Relaxed surfaces of Ni3Ga (Pm-3m)

Miller indices refer to the conventional cell with roughly a = 3.5 Å. A slab's termination, or an adsorbate's site, needn't be the most stable one. Unless it was free, the lattice is the bulk crystal's, which may come from another functional.

A (111) slab (5 Ga and 15 Ni atoms, net moment 5.9 μB), relaxed in r2SCAN:
20
Lattice="5.0051 0 0 2.5025 4.3345 0 0 0 22.1532" pbc="T T F"
Ga 5.005 2.89 6.898
Ni 1.248 0.72 7.058
Ni 3.757 0.72 7.058
Ni 2.503 2.894 7.058
Ni 5.005 1.456 9.031
Ni 3.763 3.607 9.031
Ni 6.247 3.607 9.031
Ga 2.503 1.445 9.06
Ga 0 0 11.077
Ni 2.503 0 11.077
Ni 1.251 2.167 11.077
Ni 3.754 2.167 11.077
Ni 1.261 0.728 13.123
Ni 3.745 0.728 13.123
Ni 2.503 2.879 13.123
Ga 5.005 2.89 13.093
Ni 5.005 1.441 15.096
Ni 3.75 3.614 15.096
Ni 6.26 3.614 15.096
Ga 2.503 1.445 15.255

A (221) slab (18 Ga and 54 Ni atoms, net moment 20.3 μB), relaxed in r2SCAN:
72
Lattice="5.0051 0 0 0 15.0152 0 0 0 24.5973" pbc="T T F"
Ni 0 14.142 7.126
Ga 2.503 14.119 7.068
Ni 1.255 4.47 7.719
Ni 3.75 4.47 7.719
Ni 1.252 12.105 7.694
Ni 3.753 12.105 7.694
Ga 2.503 2.399 8.074
Ga 0 10.007 8.066
Ni 0 2.465 8.195
Ni 2.503 10.052 8.245
Ni 1.259 0.42 8.753
Ni 3.746 0.42 8.753
Ni 1.234 7.987 8.791
Ni 3.771 7.987 8.791
Ga 2.503 5.924 9.235
Ni 0 5.865 9.277
Ni 2.503 13.348 9.424
Ga 0 13.372 9.435
Ni 1.266 3.739 9.931
Ni 3.739 3.739 9.931
Ni 1.24 11.258 9.963
Ni 3.765 11.258 9.963
Ni 2.503 1.672 10.532
Ni 0 9.19 10.514
Ga 0 1.658 10.552
Ga 2.503 9.177 10.553
Ni 1.25 7.069 11.08
Ni 3.755 7.069 11.08
Ni 1.259 14.617 11.164
Ni 3.746 14.617 11.164
Ga 0 4.987 11.665
Ni 2.503 4.998 11.651
Ni 0 12.524 11.735
Ga 2.503 12.517 11.751
Ni 1.251 2.92 12.299
Ni 3.754 2.92 12.299
Ni 1.251 10.427 12.299
Ni 3.754 10.427 12.299
Ga 0 8.337 12.847
Ni 0 0.842 12.946
Ga 2.503 0.852 12.933
Ni 2.503 8.33 12.862
Ni 1.243 6.237 13.433
Ni 3.762 6.237 13.433
Ni 1.253 13.785 13.517
Ni 3.752 13.785 13.517
Ga 2.503 4.181 14.045
Ga 0 11.678 14.044
Ni 0 4.168 14.066
Ni 2.503 11.664 14.083
Ni 1.263 9.596 14.634
Ni 3.743 9.596 14.634
Ni 1.237 2.1 14.666
Ni 3.768 2.1 14.666
Ni 0 7.506 15.173
Ga 2.503 7.483 15.163
Ni 2.503 14.99 15.321
Ga 0 14.93 15.362
Ni 1.244 5.419 15.845
Ni 3.761 5.419 15.845
Ni 1.269 12.867 15.806
Ni 3.736 12.867 15.806
Ni 2.503 3.374 16.403
Ni 0 10.802 16.353
Ga 0 3.44 16.523
Ga 2.503 10.848 16.531
Ni 1.248 1.369 16.878
Ni 3.757 1.369 16.878
Ni 1.25 8.749 16.903
Ni 3.755 8.749 16.903
Ga 0 6.736 17.53
Ni 2.503 6.712 17.471

A (110) slab (10 Ga and 30 Ni atoms, net moment 10.3 μB), relaxed in r2SCAN:
40
Lattice="5.0051 0 0 0 7.0782 0 0 0 26.4927" pbc="T T F"
Ni 1.231 5.309 7.221
Ni 3.774 5.309 7.221
Ga 0 0.107 8.195
Ga 0 3.432 8.195
Ni 2.503 3.541 8.279
Ni 2.503 7.076 8.279
Ni 1.253 1.77 9.455
Ni 3.752 1.77 9.455
Ni 1.237 5.309 9.533
Ni 3.768 5.309 9.533
Ni 0 3.542 10.738
Ni 0 7.076 10.738
Ga 2.503 0.013 10.761
Ga 2.503 3.526 10.761
Ni 1.245 1.77 11.985
Ni 3.76 1.77 11.985
Ni 1.253 5.309 12.002
Ni 3.752 5.309 12.002
Ga 0 0 13.246
Ni 2.503 0 13.246
Ga 0 3.539 13.246
Ni 2.503 3.539 13.246
Ni 1.253 1.77 14.491
Ni 3.752 1.77 14.491
Ni 1.245 5.309 14.507
Ni 3.76 5.309 14.507
Ga 2.503 3.553 15.732
Ga 2.503 7.065 15.732
Ni 0 0.003 15.755
Ni 0 3.536 15.755
Ni 1.237 1.77 16.96
Ni 3.768 1.77 16.96
Ni 1.253 5.309 17.038
Ni 3.752 5.309 17.038
Ni 2.503 0.002 18.213
Ni 2.503 3.537 18.213
Ga 0 3.646 18.298
Ga 0 6.971 18.298
Ni 1.231 1.77 19.272
Ni 3.774 1.77 19.272

A (100) slab (3 Ga and 9 Ni atoms, net moment 2.8 μB), relaxed in r2SCAN with the first 4 atoms held:
12
Lattice="3.5391 0 0 0 3.5391 0 0 0 22.8278" pbc="T T F"
Ga 0 0 10.529
Ni 1.77 1.77 10.529
Ni 1.77 0 12.299
Ni 0 1.77 12.299
Ga 0 0 7.025
Ni 1.77 1.77 7.069
Ni 1.77 0 8.775
Ni 0 1.77 8.775
Ga 0 0 14.052
Ni 1.77 1.77 14.082
Ni 1.77 0 15.764
Ni 0 1.77 15.764
